Relaxed surfaces of NdBO3 (Pnma)

Miller indices refer to the conventional cell with roughly a = 5.7 Å, b = 5.1 Å, c = 8.1 Å. A slab's termination, or an adsorbate's site, needn't be the most stable one. Unless it was free, the lattice is the bulk crystal's, which may come from another functional.

A (101) slab (12 B, 12 Nd and 36 O atoms), relaxed in r2SCAN+rVV10:
60
Lattice="5.0359 0 0 0 9.8864 0 0 0 28.6854" pbc="T T F"
O 2.558 5.118 7.84
O 4.995 5.118 7.84
B 3.777 4.624 8.19
Nd 1.259 3.071 8.341
O 0.087 0.949 8.574
O 2.431 0.949 8.574
B 1.259 0.301 8.822
O 3.777 3.458 8.964
Nd 1.259 6.702 9.006
O 3.777 7.418 9.487
O 1.259 8.984 9.505
Nd 3.777 9.728 10.224
B 3.777 6.406 10.403
O 1.259 3.256 10.598
O 2.599 5.832 10.817
O 4.955 5.832 10.817
B 1.259 2.016 11.206
Nd 3.777 3.593 11.355
O 0.073 1.453 11.573
O 2.445 1.453 11.573
O 2.587 8.446 12.34
O 4.967 8.446 12.34
Nd 1.259 6.339 12.802
B 3.777 7.92 12.759
O 0.076 4.096 13.306
O 2.442 4.096 13.306
Nd 1.259 0.237 13.476
O 3.777 6.766 13.514
B 1.259 3.504 13.676
O 3.777 0.875 14.184
O 1.259 2.419 14.501
B 3.777 9.677 15.009
Nd 3.777 3.057 15.21
O 1.259 6.414 15.171
O 2.594 9.084 15.38
O 4.959 9.084 15.38
B 1.259 5.26 15.926
Nd 3.777 6.841 15.883
O 0.069 4.734 16.346
O 2.449 4.734 16.346
O 2.591 1.841 17.113
O 4.963 1.841 17.113
Nd 1.259 9.587 17.33
B 3.777 1.278 17.479
O 0.081 7.348 17.869
O 2.437 7.348 17.869
O 3.777 0.038 18.087
B 1.259 6.774 18.283
Nd 1.259 3.453 18.462
O 3.777 4.196 19.181
O 1.259 5.762 19.199
Nd 3.777 6.479 19.68
O 1.259 9.723 19.721
B 3.777 2.993 19.864
O 2.605 2.345 20.112
O 4.949 2.345 20.112
Nd 3.777 0.223 20.344
B 1.259 8.557 20.495
O 0.04 8.063 20.846
O 2.477 8.063 20.846

A (210) slab (20 B, 20 Nd and 60 O atoms), relaxed in r2SCAN+rVV10:
100
Lattice="8.0732 0 0 0 11.576 0 0 0 26.9701" pbc="T T F"
O 6.672 2.578 7.83
O 5.438 8.366 7.83
O 1.287 5.347 8.088
O 2.75 11.135 8.088
Nd 4.698 1.126 8.23
Nd 7.412 6.914 8.23
B 5.928 3.633 8.3
B 6.182 9.421 8.3
B 1.947 0.528 8.636
O 4.603 3.488 8.571
B 2.09 6.316 8.636
O 7.507 9.276 8.571
O 0.601 0.642 8.678
O 6.574 4.781 8.736
O 3.436 6.43 8.678
O 5.536 10.569 8.736
Nd 0.645 3.218 9.097
Nd 3.391 9.006 9.097
O 2.631 1.631 9.216
O 1.406 7.419 9.216
Nd 4.65 5.308 10.334
Nd 7.46 11.096 10.334
O 5.494 1.174 10.363
O 6.616 6.962 10.363
O 2.56 3.895 10.63
O 1.477 9.683 10.63
B 6.17 2.272 10.857
O 7.531 2.287 10.888
O 4.579 8.075 10.888
B 5.939 8.06 10.857
O 0.515 5.003 11.082
O 3.521 10.791 11.082
B 1.874 4.937 11.194
B 2.162 10.725 11.194
O 5.447 3.274 11.437
O 6.663 9.062 11.437
Nd 3.321 1.838 11.623
Nd 0.716 7.626 11.623
O 1.458 0.183 11.754
O 2.579 5.971 11.754
O 5.433 5.601 12.718
O 6.677 11.389 12.718
Nd 7.384 3.997 12.913
Nd 4.726 9.785 12.913
O 1.409 2.5 13.103
O 2.627 8.288 13.103
B 5.979 0.855 13.266
B 6.131 6.643 13.266
O 4.613 0.813 13.36
O 7.497 6.601 13.36
O 3.46 3.568 13.61
O 0.577 9.356 13.61
B 2.094 3.527 13.704
B 1.943 9.315 13.704
O 6.664 1.882 13.867
O 5.446 7.67 13.867
Nd 0.69 0.384 14.057
Nd 3.347 6.172 14.057
O 1.397 4.568 14.252
O 2.64 10.356 14.252
O 6.616 4.198 15.216
O 5.494 9.986 15.216
Nd 4.753 2.543 15.347
Nd 7.357 8.331 15.347
O 2.626 1.107 15.534
O 1.41 6.895 15.534
B 5.911 5.233 15.776
B 6.199 11.021 15.776
O 4.552 5.167 15.888
O 7.558 10.955 15.888
O 0.542 2.094 16.082
B 1.903 2.109 16.113
B 2.134 7.897 16.113
O 3.494 7.882 16.082
O 5.513 0.487 16.34
O 6.596 6.275 16.34
O 2.579 3.208 16.607
Nd 0.613 4.862 16.636
O 1.457 8.996 16.607
Nd 3.424 10.65 16.636
O 5.442 2.751 17.754
O 6.668 8.539 17.754
Nd 7.428 1.163 17.873
Nd 4.682 6.951 17.873
O 2.537 5.388 18.234
O 1.5 11.176 18.234
O 7.473 3.739 18.292
B 6.127 3.853 18.334
O 4.637 9.527 18.292
B 5.983 9.641 18.334
O 3.47 0.894 18.399
O 0.566 6.682 18.399
B 2.145 0.748 18.67
Nd 3.376 3.255 18.74
B 1.892 6.536 18.67
Nd 0.661 9.044 18.74
O 5.324 4.822 18.883
O 6.786 10.61 18.883
O 1.401 1.803 19.14
O 2.636 7.591 19.14

A (211) slab (20 B, 20 Nd and 60 O atoms), relaxed in r2SCAN+rVV10:
100
Lattice="9.515 0 0 4.1846 10.2757 0 0 0 27.3197" pbc="T T F"
O 9.403 5.761 7.926
O 1.127 1.301 8.009
O 3.609 1.355 8.093
B 2.344 1.755 8.398
B 9.326 7.006 8.465
O 7.242 0.193 8.726
Nd 9.619 3.708 8.718
Nd 4.47 3.597 8.827
O 8.127 7.653 8.783
O 10.425 7.762 8.857
O 5.567 5.715 9.011
O 3.205 5.625 9.117
O 2.275 2.923 9.244
B 4.357 6.35 9.195
Nd 9.073 9.801 9.243
B 7.25 1.421 9.301
Nd 4.237 10.02 9.448
O 6.096 2.117 9.558
O 4.338 7.644 9.7
O 8.427 1.953 9.798
O 6.673 9.5 10.068
O 8.042 4.763 10.379
O 10.386 4.804 10.629
Nd 6.765 7.12 10.609
Nd 11.539 7.104 10.786
B 2.485 0.312 10.899
B 9.152 5.366 10.9
O 4.554 3.685 11.122
O 1.259 0.851 11.26
O 3.631 0.949 11.26
O 10.068 9.331 11.327
O 12.452 9.41 11.361
O 9.094 6.554 11.542
Nd 2.181 3.134 11.74
Nd 6.942 3.129 11.74
B 4.567 4.927 11.748
B 11.228 9.964 11.657
O 3.368 5.474 12.092
O 5.749 5.471 12.133
O 7.006 0.828 12.417
O 9.335 2.695 12.544
O 5.306 8.408 12.704
O 7.685 8.408 12.821
B 6.475 8.923 13.202
Nd 9.434 0.37 13.29
B 9.299 3.854 13.274
O 11.439 7.333 13.329
Nd 4.674 0.329 13.354
O 8.092 4.419 13.58
O 10.464 4.51 13.562
O 5.607 2.688 13.739
O 3.236 2.597 13.757
B 4.401 3.253 14.046
Nd 4.266 6.736 14.029
Nd 9.026 6.777 13.966
O 6.446 10.05 13.991
B 11.409 8.46 14.118
O 10.2 8.975 14.498
O 12.578 8.974 14.616
O 4.364 4.411 14.776
O 6.694 6.278 14.903
O 0.816 1.632 15.227
O 7.95 1.636 15.187
B 9.132 2.18 15.572
Nd 2.003 3.973 15.58
Nd 6.758 3.977 15.58
B 6.656 7.419 15.663
O 4.606 0.552 15.777
O 5.433 7.973 15.959
O 7.817 8.052 15.993
O 10.068 6.157 16.06
O 2.925 6.256 16.059
O 9.145 3.422 16.198
B 4.548 1.741 16.42
B 11.215 6.795 16.421
Nd 2.16 0.002 16.533
O 3.314 2.303 16.691
Nd 11.12 10.263 16.71
O 5.658 2.344 16.941
O 11.212 7.883 17.252
O 5.273 5.154 17.522
O 4.032 9.739 17.619
O 7.603 4.99 17.762
Nd 4.132 7.363 17.872
B 6.449 5.686 18.019
B 9.343 0.757 18.125
O 1.91 4.183 18.076
Nd 8.811 7.581 18.077
O 0.979 1.481 18.202
O 8.132 1.392 18.309
Nd 9.229 3.51 18.493
O 7.459 9.62 18.462
O 9.758 9.73 18.537
Nd 4.081 3.398 18.602
O 6.457 6.914 18.594
B 4.374 0.1 18.855
B 11.355 5.352 18.921
O 10.091 5.751 19.227
O 3.058 5.805 19.31
O 4.297 1.346 19.393

A (011) slab (12 B, 12 Nd and 36 O atoms), relaxed in r2SCAN+rVV10:
60
Lattice="5.7066 0 0 0 9.515 0 0 0 26.9251" pbc="T T F"
O 4.974 2.41 7.807
O 3.586 7.167 7.807
Nd 4.237 4.756 8.034
Nd 4.323 9.513 8.034
O 2.338 1.086 8.5
O 0.515 5.843 8.5
O 2.325 3.541 8.558
O 0.528 8.298 8.558
B 2.348 2.297 9.127
B 0.505 7.055 9.127
B 5.169 2.403 9.154
B 3.391 7.16 9.154
O 5.213 1.215 9.857
O 5.117 3.562 9.905
O 3.347 5.973 9.857
O 3.443 8.32 9.905
O 2.327 2.263 10.526
O 0.526 7.021 10.526
Nd 1.445 4.656 10.616
Nd 1.408 9.413 10.616
Nd 4.213 2.182 12.035
Nd 4.347 6.94 12.035
O 3.377 4.619 12.128
O 5.183 9.377 12.128
O 0.555 3.241 12.679
O 2.298 7.998 12.679
O 2.353 0.849 12.814
O 0.5 5.607 12.814
B 0.479 4.38 13.426
B 2.375 9.137 13.426
B 3.332 4.562 13.499
B 5.228 9.32 13.499
O 3.353 3.335 14.111
O 5.207 8.093 14.111
O 5.152 0.944 14.246
O 3.408 5.701 14.246
O 0.524 4.323 14.797
O 2.329 9.08 14.797
Nd 1.494 2.002 14.89
Nd 1.36 6.76 14.89
Nd 4.298 4.287 16.309
Nd 4.262 9.044 16.309
O 3.379 1.921 16.399
O 5.181 6.679 16.399
O 0.59 0.622 17.02
O 2.263 5.38 17.02
O 0.493 2.969 17.068
O 2.36 7.727 17.068
B 0.538 1.782 17.771
B 3.359 1.887 17.798
B 2.316 6.539 17.771
B 5.201 6.645 17.798
O 3.382 0.644 18.367
O 3.368 3.099 18.425
O 5.178 5.402 18.367
O 5.192 7.856 18.425
Nd 1.384 4.186 18.891
Nd 1.469 8.944 18.891
O 0.733 1.775 19.118
O 2.121 6.532 19.118

A (001) slab (8 B, 8 Nd and 24 O atoms), relaxed in r2SCAN+rVV10:
40
Lattice="5.0359 0 0 0 5.7066 0 0 0 30.5568" pbc="T T F"
O 1.259 0.807 7.71
Nd 3.777 1.528 8.134
O 0.038 3.328 8.72
O 2.48 3.328 8.72
B 1.259 0.52 9.024
B 1.259 3.347 9.337
O 0.084 0.476 9.771
O 2.434 0.476 9.771
Nd 3.777 4.307 10.59
O 1.259 3.447 10.722
O 3.777 2.225 11.784
Nd 1.259 1.379 11.918
O 2.595 5.208 12.688
O 4.959 5.208 12.688
B 3.777 2.352 13.147
B 3.777 5.227 13.382
O 2.595 2.346 13.84
O 4.959 2.346 13.84
Nd 1.259 4.233 14.593
O 3.777 5.119 14.743
O 1.259 0.588 15.814
Nd 3.777 1.474 15.964
O 0.077 3.361 16.717
O 2.441 3.361 16.717
B 1.259 0.48 17.175
B 1.259 3.355 17.41
O 0.077 0.498 17.869
O 2.441 0.498 17.869
Nd 3.777 4.327 18.639
O 1.259 3.482 18.773
O 3.777 2.259 19.835
Nd 1.259 1.4 19.967
O 2.602 5.231 20.785
O 4.952 5.231 20.785
B 3.777 2.36 21.219
B 3.777 5.187 21.533
O 2.556 2.378 21.837
O 4.998 2.378 21.837
Nd 1.259 4.178 22.423
O 3.777 4.899 22.847

A (101) slab (20 B, 20 Nd and 60 O atoms), relaxed in r2SCAN+rVV10 with the first 40 atoms held:
100
Lattice="5.0359 0 0 0 9.8864 0 0 0 38.0054" pbc="T T F"
O 1.259 2.434 14.495
O 1.259 6.471 15.136
B 3.777 9.689 15.053
Nd 3.777 3.055 15.151
O 2.596 9.108 15.434
O 4.958 9.108 15.434
B 1.259 5.306 15.844
Nd 3.777 6.882 15.94
O 0.078 4.752 16.265
O 2.44 4.752 16.265
O 2.596 1.836 17.08
O 4.958 1.836 17.08
Nd 1.259 9.592 17.406
B 3.777 1.282 17.501
O 0.078 7.367 17.911
O 2.44 7.367 17.911
O 3.777 0.116 18.21
Nd 1.259 3.533 18.194
B 1.259 6.785 18.293
O 3.777 4.154 18.85
O 1.259 5.728 19.155
B 3.777 3.097 19.713
Nd 3.777 6.349 19.811
O 1.259 9.765 19.796
O 2.596 2.515 20.094
O 4.958 2.515 20.094
B 1.259 8.6 20.504
Nd 3.777 0.29 20.6
O 0.078 8.046 20.925
O 2.44 8.046 20.925
O 2.596 5.13 21.74
O 4.958 5.13 21.74
Nd 1.259 3 22.066
B 3.777 4.576 22.161
O 0.078 0.774 22.571
O 2.44 0.774 22.571
O 3.777 3.41 22.869
Nd 1.259 6.827 22.854
B 1.259 0.192 22.953
O 3.777 7.448 23.51
O 2.558 5.113 7.825
O 4.996 5.113 7.825
B 3.777 4.619 8.172
Nd 1.259 3.059 8.333
O 0.087 0.94 8.589
O 2.431 0.94 8.589
B 1.259 0.293 8.84
O 3.777 3.45 8.943
Nd 1.259 6.701 8.987
O 3.777 7.422 9.472
O 1.259 8.978 9.525
Nd 3.777 9.721 10.245
B 3.777 6.408 10.386
O 1.259 3.242 10.587
O 2.599 5.834 10.799
O 4.955 5.834 10.799
B 1.259 2.007 11.213
Nd 3.777 3.588 11.329
O 0.073 1.451 11.586
O 2.445 1.451 11.586
O 2.587 8.446 12.359
O 4.966 8.446 12.359
Nd 1.259 6.35 12.78
B 3.777 7.918 12.785
O 0.077 4.093 13.274
O 2.441 4.093 13.274
Nd 1.259 0.23 13.511
O 3.777 6.767 13.54
B 1.259 3.505 13.65
O 3.777 0.862 14.19
O 1.259 9.02 23.815
B 3.777 6.376 24.355
O 1.259 3.114 24.466
Nd 3.777 9.652 24.495
O 2.595 5.789 24.731
O 4.959 5.789 24.731
B 1.259 1.964 25.221
Nd 3.777 3.532 25.225
O 0.069 1.436 25.646
O 2.449 1.436 25.646
O 2.591 8.431 26.419
O 4.963 8.431 26.419
Nd 1.259 6.294 26.676
B 3.777 7.874 26.792
O 0.081 4.048 27.207
O 2.437 4.048 27.207
O 3.777 6.64 27.418
B 1.259 3.473 27.62
Nd 1.259 0.161 27.761
O 3.777 0.904 28.48
O 1.259 2.46 28.534
Nd 3.777 3.181 29.018
O 1.259 6.432 29.062
B 3.777 9.589 29.165
O 2.605 8.942 29.417
O 4.949 8.942 29.417
Nd 3.777 6.823 29.673
B 1.259 5.263 29.833
O 0.04 4.768 30.18
O 2.478 4.768 30.18

A (210) slab (32 B, 32 Nd and 96 O atoms), relaxed in r2SCAN+rVV10 with the first 60 atoms held:
160
Lattice="8.0732 0 0 0 11.576 0 0 0 34.4177" pbc="T T F"
O 3.482 3.572 13.602
O 0.555 9.36 13.602
B 2.121 3.525 13.684
B 1.916 9.313 13.684
O 6.648 1.872 13.89
O 5.462 7.66 13.89
Nd 0.683 0.415 14.066
Nd 3.353 6.203 14.066
O 1.426 4.565 14.245
O 2.611 10.353 14.245
O 6.648 4.198 15.208
O 5.462 9.986 15.208
Nd 4.72 2.56 15.387
Nd 7.39 8.348 15.387
O 2.611 1.103 15.563
O 1.426 6.891 15.563
B 5.952 5.238 15.769
B 6.158 11.026 15.769
O 4.591 5.191 15.851
O 7.518 10.979 15.851
O 0.555 2.165 16.084
O 3.482 7.953 16.084
B 1.916 2.118 16.167
B 2.121 7.906 16.167
O 5.462 0.466 16.372
O 6.648 6.254 16.372
Nd 0.683 4.796 16.548
Nd 3.353 10.584 16.548
O 2.611 3.158 16.728
O 1.426 8.946 16.728
O 5.462 2.792 17.69
O 6.648 8.58 17.69
Nd 7.39 1.153 17.87
Nd 4.72 6.942 17.87
O 2.611 5.484 18.045
O 1.426 11.272 18.045
B 6.158 3.831 18.251
O 7.518 3.785 18.333
O 4.591 9.573 18.333
B 5.952 9.619 18.251
B 2.121 0.712 18.649
O 3.482 0.758 18.567
O 0.555 6.546 18.567
B 1.916 6.5 18.649
O 5.462 4.847 18.855
O 6.648 10.635 18.855
Nd 3.353 3.39 19.031
Nd 0.683 9.178 19.031
O 1.426 1.752 19.21
O 2.611 7.54 19.21
O 6.648 1.385 20.173
O 5.462 7.173 20.173
Nd 7.39 5.535 20.352
Nd 4.72 11.323 20.352
O 1.426 4.078 20.528
O 2.611 9.866 20.528
B 5.952 2.425 20.734
B 6.158 8.213 20.734
O 4.591 2.378 20.816
O 7.518 8.166 20.816
O 6.675 2.574 7.833
O 5.435 8.362 7.833
O 1.287 5.341 8.087
O 2.75 11.129 8.087
Nd 4.7 1.12 8.225
Nd 7.41 6.908 8.225
B 5.929 3.628 8.302
B 6.18 9.416 8.302
B 1.948 0.522 8.636
O 4.604 3.481 8.572
B 2.089 6.31 8.636
O 7.506 9.269 8.572
O 0.602 0.636 8.681
O 6.573 4.777 8.738
O 3.435 6.424 8.681
O 5.537 10.565 8.738
Nd 0.648 3.213 9.099
Nd 3.388 9.001 9.099
O 2.633 1.624 9.215
O 1.403 7.412 9.215
Nd 4.648 5.304 10.338
Nd 7.461 11.092 10.338
O 5.493 1.169 10.36
O 6.616 6.957 10.36
O 2.564 3.891 10.632
O 1.472 9.679 10.632
B 6.174 2.263 10.855
O 7.534 2.274 10.891
O 4.576 8.062 10.891
B 5.936 8.051 10.855
O 0.516 4.993 11.082
O 3.52 10.781 11.082
B 1.876 4.931 11.198
B 2.161 10.719 11.198
O 5.454 3.269 11.435
O 6.655 9.057 11.435
Nd 3.329 1.827 11.618
Nd 0.708 7.615 11.618
O 1.461 0.178 11.762
O 2.576 5.966 11.762
O 5.441 5.606 12.714
O 6.668 11.394 12.714
Nd 7.373 3.987 12.907
Nd 4.737 9.775 12.907
O 1.424 2.506 13.088
O 2.613 8.294 13.088
B 5.965 0.85 13.278
B 6.145 6.638 13.278
O 4.599 0.799 13.367
O 7.511 6.587 13.367
B 2.108 5.1 21.14
O 3.474 5.151 21.05
O 0.563 10.939 21.05
B 1.928 10.888 21.14
O 6.65 3.444 21.329
O 5.46 9.232 21.329
Nd 0.7 1.962 21.511
Nd 3.336 7.75 21.511
O 2.632 0.343 21.703
O 1.405 6.131 21.703
O 6.613 5.771 22.655
O 5.497 11.559 22.655
Nd 4.744 4.123 22.8
Nd 7.366 9.911 22.8
O 2.619 2.681 22.983
O 1.418 8.469 22.983
B 6.197 1.019 23.22
B 5.913 6.807 23.22
O 7.557 0.957 23.336
O 4.553 6.745 23.336
O 0.539 3.676 23.527
O 3.497 9.464 23.527
B 1.899 3.686 23.562
B 2.137 9.474 23.562
O 5.509 2.058 23.786
O 6.601 7.846 23.786
Nd 3.425 0.645 24.079
O 2.58 4.78 24.058
Nd 0.612 6.433 24.079
O 1.457 10.568 24.058
O 5.44 4.325 25.203
O 6.67 10.113 25.203
Nd 7.425 2.737 25.319
Nd 4.685 8.525 25.319
O 1.5 1.173 25.679
O 7.471 5.314 25.737
O 2.536 6.961 25.679
O 4.638 11.102 25.737
O 3.469 2.469 25.846
B 6.126 5.428 25.782
O 0.567 8.257 25.846
B 5.984 11.216 25.782
B 2.144 2.321 26.115
B 1.893 8.109 26.115
Nd 3.373 4.829 26.193
Nd 0.663 10.617 26.193
O 6.786 0.609 26.331
O 5.323 6.397 26.331
O 1.398 3.376 26.585
O 2.638 9.164 26.585
